Relaxed structures from a DFT study of the reaction MoF6 → MoF5* + F* (dissociative adsorption) on bare Ir(111)

They can include metastable forms and reference structures, such as a clean host or a free molecule. Learned potentials proposed many of the starting structures, and made any amorphous part.

A slab (F6Ir64Mo), relaxed in r2SCAN+rVV10 with the first 32 atoms held:
71
Lattice="10.8437 0 0 -5.4218 9.3909 0 0 0 25" pbc="T T F"
Ir 0 1.565 6
Ir 2.711 1.565 6
Ir 5.422 1.565 6
Ir 8.133 1.565 6
Ir -1.355 3.913 6
Ir 1.355 3.913 6
Ir 4.066 3.913 6
Ir 6.777 3.913 6
Ir -2.711 6.261 6
Ir 0 6.261 6
Ir 2.711 6.261 6
Ir 5.422 6.261 6
Ir -4.066 8.608 6
Ir -1.355 8.608 6
Ir 1.355 8.608 6
Ir 4.066 8.608 6
Ir 1.355 0.783 8.213
Ir 4.066 0.783 8.213
Ir 6.777 0.783 8.213
Ir 9.488 0.783 8.213
Ir 0 3.13 8.213
Ir 2.711 3.13 8.213
Ir 5.422 3.13 8.213
Ir 8.133 3.13 8.213
Ir -1.356 5.478 8.213
Ir 1.355 5.478 8.213
Ir 4.066 5.478 8.213
Ir 6.777 5.478 8.213
Ir -2.711 7.826 8.213
Ir 0 7.826 8.213
Ir 2.711 7.826 8.213
Ir 5.422 7.826 8.213
Ir 2.707 0.002 10.381
Ir 5.419 0.002 10.387
Ir 8.13 0.002 10.387
Ir 10.841 0.002 10.382
Ir 4.064 2.349 10.386
Ir 6.775 2.349 10.389
Ir 9.485 2.349 10.387
Ir 1.353 2.355 10.4
Ir 0 4.698 10.413
Ir 2.707 4.698 10.413
Ir 5.42 4.697 10.386
Ir 8.129 4.697 10.387
Ir -1.354 7.043 10.4
Ir 1.353 7.041 10.413
Ir 4.059 7.042 10.4
Ir 6.774 7.046 10.381
Ir -0.007 1.555 12.562
Ir 2.718 1.555 12.562
Ir 5.422 1.565 12.567
Ir 8.133 1.565 12.568
Ir -1.376 3.901 12.56
Ir 1.356 3.894 12.59
Ir 4.088 3.9 12.561
Ir 6.778 3.913 12.567
Ir -2.723 6.26 12.561
Ir -0.017 6.27 12.588
Ir 2.727 6.269 12.59
Ir 5.434 6.26 12.561
Ir -4.066 8.608 12.565
Ir -1.361 8.619 12.561
Ir 1.355 8.632 12.56
Ir 4.072 8.619 12.562
F 1.35 3.975 14.895
F 0.051 6.23 14.899
F 2.659 6.234 14.893
Mo 1.358 5.48 16.087
F 0.028 4.712 17.091
F 2.698 4.704 17.069
F 1.356 7.023 17.078

A slab (F6Ir64Mo, net moment 1 μB), relaxed in r2SCAN+rVV10 with the first 32 atoms held:
71
Lattice="10.8437 0 0 -5.4218 9.3909 0 0 0 25" pbc="T T F"
Ir 0 1.565 6
Ir 2.711 1.565 6
Ir 5.422 1.565 6
Ir 8.133 1.565 6
Ir -1.355 3.913 6
Ir 1.355 3.913 6
Ir 4.066 3.913 6
Ir 6.777 3.913 6
Ir -2.711 6.261 6
Ir 0 6.261 6
Ir 2.711 6.261 6
Ir 5.422 6.261 6
Ir -4.066 8.608 6
Ir -1.355 8.608 6
Ir 1.355 8.608 6
Ir 4.066 8.608 6
Ir 1.355 0.783 8.213
Ir 4.066 0.783 8.213
Ir 6.777 0.783 8.213
Ir 9.488 0.783 8.213
Ir 0 3.13 8.213
Ir 2.711 3.13 8.213
Ir 5.422 3.13 8.213
Ir 8.133 3.13 8.213
Ir -1.356 5.478 8.213
Ir 1.355 5.478 8.213
Ir 4.066 5.478 8.213
Ir 6.777 5.478 8.213
Ir -2.711 7.826 8.213
Ir 0 7.826 8.213
Ir 2.711 7.826 8.213
Ir 5.422 7.826 8.213
Ir 2.707 0.002 10.38
Ir 5.419 0.001 10.386
Ir 8.13 0.001 10.385
Ir 10.841 0.002 10.38
Ir 4.064 2.349 10.385
Ir 6.774 2.349 10.387
Ir 9.486 2.349 10.385
Ir 1.353 2.359 10.406
Ir 0 4.698 10.415
Ir 2.705 4.699 10.421
Ir 5.419 4.697 10.385
Ir 8.129 4.698 10.385
Ir -1.351 7.041 10.405
Ir 1.353 7.04 10.421
Ir 4.056 7.041 10.405
Ir 6.774 7.046 10.379
Ir -0.008 1.553 12.56
Ir 2.719 1.553 12.561
Ir 5.422 1.565 12.567
Ir 8.133 1.565 12.567
Ir -1.382 3.899 12.555
Ir 1.355 3.889 12.595
Ir 4.092 3.897 12.559
Ir 6.777 3.913 12.566
Ir -2.725 6.261 12.56
Ir -0.021 6.272 12.594
Ir 2.732 6.272 12.598
Ir 5.438 6.259 12.559
Ir -4.066 8.608 12.563
Ir -1.363 8.621 12.561
Ir 1.354 8.638 12.558
Ir 4.074 8.623 12.56
F 1.298 3.987 14.811
F 0.036 6.182 14.813
F 2.724 6.27 14.784
Mo 1.4 5.506 16.046
F 2.759 4.597 16.854
F 1.294 7.135 16.86
F 0.142 4.775 17.192

A slab (F6Ir64Mo), relaxed in r2SCAN+rVV10 with the first 32 atoms held:
71
Lattice="10.8437 0 0 -5.4218 9.3909 0 0 0 25" pbc="T T F"
Ir 0 1.565 6
Ir 2.711 1.565 6
Ir 5.422 1.565 6
Ir 8.133 1.565 6
Ir -1.355 3.913 6
Ir 1.355 3.913 6
Ir 4.066 3.913 6
Ir 6.777 3.913 6
Ir -2.711 6.261 6
Ir 0 6.261 6
Ir 2.711 6.261 6
Ir 5.422 6.261 6
Ir -4.066 8.608 6
Ir -1.355 8.608 6
Ir 1.355 8.608 6
Ir 4.066 8.608 6
Ir 1.355 0.783 8.213
Ir 4.066 0.783 8.213
Ir 6.777 0.783 8.213
Ir 9.488 0.783 8.213
Ir 0 3.13 8.213
Ir 2.711 3.13 8.213
Ir 5.422 3.13 8.213
Ir 8.133 3.13 8.213
Ir -1.356 5.478 8.213
Ir 1.355 5.478 8.213
Ir 4.066 5.478 8.213
Ir 6.777 5.478 8.213
Ir -2.711 7.826 8.213
Ir 0 7.826 8.213
Ir 2.711 7.826 8.213
Ir 5.422 7.826 8.213
Ir 0 0.031 10.424
Ir 2.708 0.006 10.389
Ir 5.419 0 10.389
Ir 8.132 0.002 10.387
Ir 6.775 2.349 10.386
Ir -1.346 2.355 10.428
Ir 1.355 2.352 10.386
Ir 4.061 2.353 10.385
Ir -2.696 4.691 10.409
Ir 0.002 4.692 10.394
Ir 2.696 4.691 10.385
Ir 5.413 4.699 10.384
Ir -4.065 7.046 10.376
Ir -1.337 7.03 10.423
Ir 1.344 7.034 10.411
Ir 4.06 7.043 10.385
Ir 0.015 1.549 12.621
Ir 8.104 1.544 12.559
Ir 2.743 1.557 12.559
Ir 5.425 1.567 12.566
Ir -1.395 3.916 12.567
Ir 4.069 3.912 12.564
Ir 6.752 3.915 12.559
Ir -2.74 6.279 12.556
Ir 0.009 6.278 12.621
Ir 2.739 6.269 12.558
Ir 5.425 6.263 12.562
Ir -4.062 8.596 12.563
Ir -1.36 8.618 12.566
Ir 1.358 8.624 12.565
Ir 4.06 8.597 12.566
Ir 1.363 3.91 12.729
F -1.107 3.924 14.574
F 0.21 1.941 14.666
F 0.21 5.898 14.697
Mo 0.981 3.945 15.069
F 2.289 2.754 15.59
F 2.249 5.14 15.662
F -0.008 3.794 16.64

A slab (F6Ir64Mo), relaxed in r2SCAN+rVV10 with the first 32 atoms held:
71
Lattice="10.8437 0 0 -5.4218 9.3909 0 0 0 25" pbc="T T F"
Ir 0 1.565 6
Ir 2.711 1.565 6
Ir 5.422 1.565 6
Ir 8.133 1.565 6
Ir -1.355 3.913 6
Ir 1.355 3.913 6
Ir 4.066 3.913 6
Ir 6.777 3.913 6
Ir -2.711 6.261 6
Ir 0 6.261 6
Ir 2.711 6.261 6
Ir 5.422 6.261 6
Ir -4.066 8.608 6
Ir -1.355 8.608 6
Ir 1.355 8.608 6
Ir 4.066 8.608 6
Ir 1.355 0.783 8.213
Ir 4.066 0.783 8.213
Ir 6.777 0.783 8.213
Ir 9.488 0.783 8.213
Ir 0 3.13 8.213
Ir 2.711 3.13 8.213
Ir 5.422 3.13 8.213
Ir 8.133 3.13 8.213
Ir -1.356 5.478 8.213
Ir 1.355 5.478 8.213
Ir 4.066 5.478 8.213
Ir 6.777 5.478 8.213
Ir -2.711 7.826 8.213
Ir 0 7.826 8.213
Ir 2.711 7.826 8.213
Ir 5.422 7.826 8.213
Ir 0.001 0.022 10.416
Ir 2.711 0.034 10.437
Ir 5.417 0.001 10.392
Ir 8.13 0.001 10.388
Ir -1.353 2.345 10.4
Ir 1.35 2.345 10.384
Ir 4.057 2.349 10.402
Ir 6.773 2.35 10.383
Ir -2.705 4.7 10.386
Ir 0.003 4.691 10.392
Ir 2.696 4.692 10.382
Ir 5.411 4.698 10.382
Ir -1.333 7.034 10.433
Ir 1.35 7.038 10.404
Ir 4.062 7.042 10.382
Ir -4.062 7.058 10.378
Ir 4.092 3.94 12.548
Ir -0.026 1.548 12.58
Ir 2.728 1.585 12.629
Ir 5.436 1.566 12.565
Ir 8.105 1.559 12.558
Ir -1.411 3.924 12.553
Ir 6.773 3.918 12.562
Ir -2.727 6.265 12.567
Ir 0.011 6.255 12.626
Ir 2.738 6.269 12.551
Ir 5.432 6.268 12.561
Ir -4.067 8.588 12.565
Ir -1.35 8.609 12.574
Ir 1.359 8.62 12.566
Ir 4.056 8.593 12.564
Ir 1.351 3.898 12.656
F 0.108 1.884 14.605
F 2.557 2.247 14.631
F 0.474 5.789 14.698
Mo 0.993 3.765 15.036
F -0.802 3.97 15.441
F 2.439 4.717 15.631
F 1.207 2.766 16.588

A slab (F6Ir64Mo), relaxed in r2SCAN+rVV10 with the first 32 atoms held:
71
Lattice="10.8437 0 0 -5.4218 9.3909 0 0 0 25" pbc="T T F"
Ir 0 1.565 6
Ir 2.711 1.565 6
Ir 5.422 1.565 6
Ir 8.133 1.565 6
Ir -1.356 3.913 6
Ir 1.356 3.913 6
Ir 4.066 3.913 6
Ir 6.777 3.913 6
Ir -2.711 6.261 6
Ir 0 6.261 6
Ir 2.711 6.261 6
Ir 5.422 6.261 6
Ir -4.066 8.608 6
Ir -1.356 8.608 6
Ir 1.356 8.608 6
Ir 4.066 8.608 6
Ir 1.356 0.783 8.214
Ir 4.066 0.783 8.214
Ir 6.777 0.783 8.214
Ir 9.488 0.783 8.214
Ir 0 3.13 8.214
Ir 2.711 3.13 8.214
Ir 5.422 3.13 8.214
Ir 8.133 3.13 8.214
Ir -1.356 5.478 8.214
Ir 1.356 5.478 8.214
Ir 4.066 5.478 8.214
Ir 6.777 5.478 8.214
Ir -2.711 7.826 8.214
Ir 0 7.826 8.214
Ir 2.711 7.826 8.214
Ir 5.422 7.826 8.214
Ir 2.708 0.007 10.401
Ir 5.42 0.001 10.387
Ir 8.13 0.002 10.389
Ir 10.841 0.001 10.387
Ir 6.776 2.349 10.387
Ir 9.485 2.35 10.387
Ir 1.356 2.351 10.414
Ir 4.062 2.35 10.414
Ir 0.001 4.695 10.4
Ir 2.708 4.694 10.413
Ir 5.415 4.694 10.4
Ir 8.129 4.698 10.382
Ir -1.36 7.045 10.382
Ir 1.352 7.045 10.387
Ir 4.064 7.045 10.387
Ir 6.774 7.045 10.383
Ir 2.711 1.547 12.591
Ir -0.021 1.554 12.561
Ir 5.443 1.553 12.561
Ir 8.133 1.565 12.568
Ir -1.367 3.913 12.562
Ir 1.339 3.922 12.589
Ir 4.083 3.922 12.589
Ir 6.789 3.912 12.562
Ir -2.711 6.26 12.565
Ir -0.005 6.271 12.562
Ir 2.71 6.284 12.56
Ir 5.427 6.271 12.563
Ir -4.073 8.598 12.562
Ir -1.349 8.598 12.562
Ir 1.356 8.608 12.568
Ir 4.067 8.608 12.568
F 2.711 1.625 14.894
F 1.407 3.888 14.902
F 4.01 3.886 14.904
Mo 2.708 3.128 16.09
F 1.367 2.352 17.072
F 4.044 2.354 17.08
F 2.708 4.663 17.093

A slab (F6Ir64Mo, net moment 1 μB), relaxed in r2SCAN+rVV10 with the first 32 atoms held:
71
Lattice="10.8437 0 0 -5.4218 9.3909 0 0 0 25" pbc="T T F"
Ir 0 1.565 6
Ir 2.711 1.565 6
Ir 5.422 1.565 6
Ir 8.133 1.565 6
Ir -1.356 3.913 6
Ir 1.356 3.913 6
Ir 4.066 3.913 6
Ir 6.777 3.913 6
Ir -2.711 6.261 6
Ir 0 6.261 6
Ir 2.711 6.261 6
Ir 5.422 6.261 6
Ir -4.066 8.608 6
Ir -1.356 8.608 6
Ir 1.356 8.608 6
Ir 4.066 8.608 6
Ir 1.356 0.783 8.214
Ir 4.066 0.783 8.214
Ir 6.777 0.783 8.214
Ir 9.488 0.783 8.214
Ir 0 3.13 8.214
Ir 2.711 3.13 8.214
Ir 5.422 3.13 8.214
Ir 8.133 3.13 8.214
Ir -1.356 5.478 8.214
Ir 1.356 5.478 8.214
Ir 4.066 5.478 8.214
Ir 6.777 5.478 8.214
Ir -2.711 7.826 8.214
Ir 0 7.826 8.214
Ir 2.711 7.826 8.214
Ir 5.422 7.826 8.214
Ir -0.002 0.002 10.386
Ir 2.708 0.011 10.406
Ir 5.419 0.002 10.385
Ir 8.13 0.002 10.388
Ir 6.775 2.349 10.386
Ir 9.486 2.35 10.386
Ir 1.357 2.351 10.421
Ir 4.061 2.351 10.421
Ir 0.004 4.693 10.405
Ir 2.708 4.694 10.416
Ir 5.411 4.692 10.406
Ir 8.129 4.697 10.38
Ir -1.36 7.045 10.379
Ir 1.352 7.045 10.385
Ir 4.064 7.045 10.385
Ir 6.774 7.045 10.381
Ir 2.711 1.541 12.6
Ir -0.026 1.551 12.559
Ir 5.448 1.55 12.56
Ir 8.133 1.565 12.567
Ir -1.37 3.913 12.561
Ir 1.334 3.925 12.592
Ir 4.087 3.924 12.594
Ir 6.792 3.912 12.561
Ir -2.711 6.261 12.564
Ir -0.007 6.273 12.561
Ir 2.71 6.291 12.556
Ir 5.428 6.273 12.562
Ir -4.076 8.595 12.561
Ir -1.346 8.595 12.56
Ir 1.356 8.608 12.566
Ir 4.066 8.608 12.567
F 2.712 1.556 14.789
F 1.431 3.926 14.807
F 3.976 3.922 14.812
Mo 2.702 3.089 16.043
F 1.244 2.364 16.866
F 4.158 2.373 16.879
F 2.699 4.57 17.155

A slab (F6Ir64Mo), relaxed in r2SCAN+rVV10 with the first 32 atoms held:
71
Lattice="10.8437 0 0 -5.4218 9.3909 0 0 0 25" pbc="T T F"
Ir 0 1.565 6
Ir 2.711 1.565 6
Ir 5.422 1.565 6
Ir 8.133 1.565 6
Ir -1.355 3.913 6
Ir 1.355 3.913 6
Ir 4.066 3.913 6
Ir 6.777 3.913 6
Ir -2.711 6.261 6
Ir 0 6.261 6
Ir 2.711 6.261 6
Ir 5.422 6.261 6
Ir -4.066 8.608 6
Ir -1.355 8.608 6
Ir 1.355 8.608 6
Ir 4.066 8.608 6
Ir 1.355 0.783 8.213
Ir 4.066 0.783 8.213
Ir 6.777 0.783 8.213
Ir 9.488 0.783 8.213
Ir 0 3.13 8.213
Ir 2.711 3.13 8.213
Ir 5.422 3.13 8.213
Ir 8.133 3.13 8.213
Ir -1.356 5.478 8.213
Ir 1.355 5.478 8.213
Ir 4.066 5.478 8.213
Ir 6.777 5.478 8.213
Ir -2.711 7.826 8.213
Ir 0 7.826 8.213
Ir 2.711 7.826 8.213
Ir 5.422 7.826 8.213
Ir 0.002 0.023 10.407
Ir 2.719 0 10.416
Ir 8.131 0.004 10.383
Ir 6.777 2.347 10.383
Ir -1.342 2.359 10.428
Ir 1.356 2.359 10.389
Ir 4.06 2.352 10.385
Ir -2.693 4.691 10.408
Ir 0.007 4.694 10.389
Ir 2.695 4.689 10.39
Ir 5.411 4.697 10.384
Ir 1.354 7.04 10.384
Ir 4.06 7.039 10.384
Ir 6.774 7.044 10.376
Ir -1.354 7.053 10.417
Ir -0.016 9.385 10.414
Ir 0.008 1.532 12.593
Ir 2.737 1.578 12.555
Ir 5.435 1.587 12.559
Ir 8.11 1.552 12.56
Ir -1.377 3.937 12.592
Ir 4.064 3.911 12.569
Ir 6.761 3.913 12.562
Ir -2.743 6.255 12.553
Ir 0.025 6.278 12.554
Ir 2.708 6.259 12.568
Ir 5.418 6.259 12.563
Ir -4.086 8.584 12.552
Ir -1.357 8.608 12.618
Ir 1.378 8.608 12.56
Ir 4.057 8.594 12.562
Ir 1.351 3.909 12.841
F -1.373 8.602 14.56
F 0.275 1.778 14.7
F -1.013 4.039 14.69
Mo 0.94 3.649 15.147
F 2.539 2.967 15.704
F 1.198 5.365 15.717
F 0.031 3.167 16.717

A slab (F6Ir64Mo), relaxed in r2SCAN+rVV10 with the first 32 atoms held:
71
Lattice="10.8437 0 0 -5.4218 9.3909 0 0 0 25" pbc="T T F"
Ir 0 1.565 6
Ir 2.711 1.565 6
Ir 5.422 1.565 6
Ir 8.133 1.565 6
Ir -1.355 3.913 6
Ir 1.355 3.913 6
Ir 4.066 3.913 6
Ir 6.777 3.913 6
Ir -2.711 6.261 6
Ir 0 6.261 6
Ir 2.711 6.261 6
Ir 5.422 6.261 6
Ir -4.066 8.608 6
Ir -1.355 8.608 6
Ir 1.355 8.608 6
Ir 4.066 8.608 6
Ir 1.355 0.783 8.213
Ir 4.066 0.783 8.213
Ir 6.777 0.783 8.213
Ir 9.488 0.783 8.213
Ir 0 3.13 8.213
Ir 2.711 3.13 8.213
Ir 5.422 3.13 8.213
Ir 8.133 3.13 8.213
Ir -1.356 5.478 8.213
Ir 1.355 5.478 8.213
Ir 4.066 5.478 8.213
Ir 6.777 5.478 8.213
Ir -2.711 7.826 8.213
Ir 0 7.826 8.213
Ir 2.711 7.826 8.213
Ir 5.422 7.826 8.213
Ir -0.002 0.01 10.385
Ir 2.701 0.021 10.41
Ir 5.417 0.004 10.382
Ir 8.132 0.001 10.385
Ir 4.044 2.342 10.414
Ir -1.349 2.366 10.407
Ir 1.364 2.359 10.425
Ir 6.775 2.351 10.384
Ir -2.693 4.688 10.414
Ir 0.01 4.692 10.392
Ir 2.698 4.688 10.402
Ir 5.409 4.692 10.387
Ir -1.357 7.039 10.378
Ir 1.362 7.036 10.398
Ir 4.042 7.028 10.421
Ir 6.771 7.044 10.373
Ir -0.031 6.303 12.548
Ir -0.017 1.53 12.56
Ir 2.721 1.55 12.618
Ir 5.446 1.56 12.559
Ir 8.124 1.556 12.564
Ir -1.357 3.916 12.604
Ir 4.104 3.916 12.56
Ir 6.772 3.911 12.563
Ir -2.725 6.276 12.557
Ir 2.71 6.267 12.604
Ir 5.437 6.259 12.562
Ir -4.083 8.583 12.556
Ir -1.344 8.591 12.552
Ir 1.353 8.631 12.559
Ir 4.068 8.617 12.565
Ir 1.355 3.916 12.781
F 2.781 1.452 14.559
F -0.961 4.016 14.644
F 2.41 5.979 14.643
Mo 1.152 4.263 15.07
F 0.302 5.723 15.793
F 0.65 2.692 15.859
F 2.767 3.924 15.856

A slab (F6Ir64Mo), relaxed in r2SCAN+rVV10 with the first 32 atoms held:
71
Lattice="10.8437 0 0 -5.4218 9.3909 0 0 0 25" pbc="T T F"
Ir 0 1.565 6
Ir 2.711 1.565 6
Ir 5.422 1.565 6
Ir 8.133 1.565 6
Ir -1.355 3.913 6
Ir 1.355 3.913 6
Ir 4.066 3.913 6
Ir 6.777 3.913 6
Ir -2.711 6.261 6
Ir 0 6.261 6
Ir 2.711 6.261 6
Ir 5.422 6.261 6
Ir -4.066 8.608 6
Ir -1.355 8.608 6
Ir 1.355 8.608 6
Ir 4.066 8.608 6
Ir 1.355 0.783 8.213
Ir 4.066 0.783 8.213
Ir 6.777 0.783 8.213
Ir 9.488 0.783 8.213
Ir 0 3.13 8.213
Ir 2.711 3.13 8.213
Ir 5.422 3.13 8.213
Ir 8.133 3.13 8.213
Ir -1.356 5.478 8.213
Ir 1.355 5.478 8.213
Ir 4.066 5.478 8.213
Ir 6.777 5.478 8.213
Ir -2.711 7.826 8.213
Ir 0 7.826 8.213
Ir 2.711 7.826 8.213
Ir 5.422 7.826 8.213
Ir 0 0.02 10.411
Ir 2.708 0.028 10.426
Ir 5.417 0.004 10.388
Ir 8.13 0.003 10.386
Ir 4.049 2.347 10.412
Ir -1.348 2.357 10.423
Ir 1.352 2.35 10.392
Ir 6.775 2.351 10.385
Ir -2.688 4.688 10.42
Ir 0.007 4.693 10.397
Ir 2.699 4.692 10.381
Ir 5.412 4.696 10.383
Ir -1.353 7.041 10.392
Ir 1.354 7.041 10.385
Ir 4.062 7.04 10.385
Ir -4.065 7.051 10.377
Ir -0.021 1.531 12.57
Ir 2.728 1.57 12.626
Ir 5.436 1.562 12.564
Ir 8.098 1.552 12.558
Ir -1.371 3.933 12.612
Ir 4.088 3.937 12.556
Ir 6.766 3.914 12.564
Ir -2.721 6.271 12.563
Ir 0.006 6.292 12.561
Ir 2.711 6.266 12.562
Ir 5.426 6.262 12.562
Ir -4.067 8.577 12.558
Ir -1.348 8.6 12.567
Ir 1.357 8.611 12.566
Ir 4.054 8.587 12.56
Ir 1.367 3.914 12.724
F 0.104 1.796 14.584
F 2.504 1.946 14.65
F -0.955 3.907 14.701
Mo 1.103 3.621 15.067
F 2.788 4.185 15.569
F 0.684 5.309 15.667
F 0.901 2.634 16.632

A slab (F6Ir64Mo), relaxed in r2SCAN+rVV10 with the first 32 atoms held:
71
Lattice="10.8437 0 0 -5.4218 9.3909 0 0 0 25" pbc="T T F"
Ir 0 1.565 6
Ir 2.711 1.565 6
Ir 5.422 1.565 6
Ir 8.133 1.565 6
Ir -1.356 3.913 6
Ir 1.356 3.913 6
Ir 4.066 3.913 6
Ir 6.777 3.913 6
Ir -2.711 6.261 6
Ir 0 6.261 6
Ir 2.711 6.261 6
Ir 5.422 6.261 6
Ir -4.066 8.608 6
Ir -1.356 8.608 6
Ir 1.356 8.608 6
Ir 4.066 8.608 6
Ir 1.356 0.783 8.214
Ir 4.066 0.783 8.214
Ir 6.777 0.783 8.214
Ir 9.488 0.783 8.214
Ir 0 3.13 8.214
Ir 2.711 3.13 8.214
Ir 5.422 3.13 8.214
Ir 8.133 3.13 8.214
Ir -1.356 5.478 8.214
Ir 1.356 5.478 8.214
Ir 4.066 5.478 8.214
Ir 6.777 5.478 8.214
Ir -2.711 7.826 8.214
Ir 0 7.826 8.214
Ir 2.711 7.826 8.214
Ir 5.422 7.826 8.214
Ir -0.003 0.007 10.378
Ir 2.722 0.004 10.446
Ir 1.365 2.347 10.419
Ir 4.048 2.338 10.419
Ir 6.771 2.348 10.386
Ir -1.351 2.377 10.417
Ir -2.704 4.694 10.396
Ir -0.001 4.706 10.395
Ir 2.705 4.699 10.386
Ir 5.417 4.694 10.38
Ir -4.061 7.048 10.377
Ir -1.352 7.038 10.395
Ir 1.339 7.036 10.392
Ir 4.054 7.046 10.385
Ir -0.017 9.378 10.414
Ir 2.702 9.388 10.382
Ir -2.768 6.263 12.548
Ir -0.019 1.548 12.557
Ir 2.709 1.572 12.622
Ir 5.45 1.578 12.562
Ir 8.129 1.559 12.566
Ir -1.358 3.912 12.603
Ir 1.38 3.924 12.557
Ir 4.08 3.937 12.561
Ir 6.76 3.906 12.56
Ir 2.724 6.263 12.568
Ir 5.419 6.261 12.56
Ir -4.105 8.593 12.556
Ir -1.343 8.594 12.606
Ir 1.386 8.623 12.56
Ir 4.068 8.609 12.563
Ir 0.013 6.26 12.772
F 2.698 1.549 14.558
F -1.21 8.196 14.644
F -1.222 4.333 14.657
Mo -0.356 6.257 15.059
F 0.831 5.044 15.761
F 0.819 7.469 15.785
F -2.002 6.273 15.878
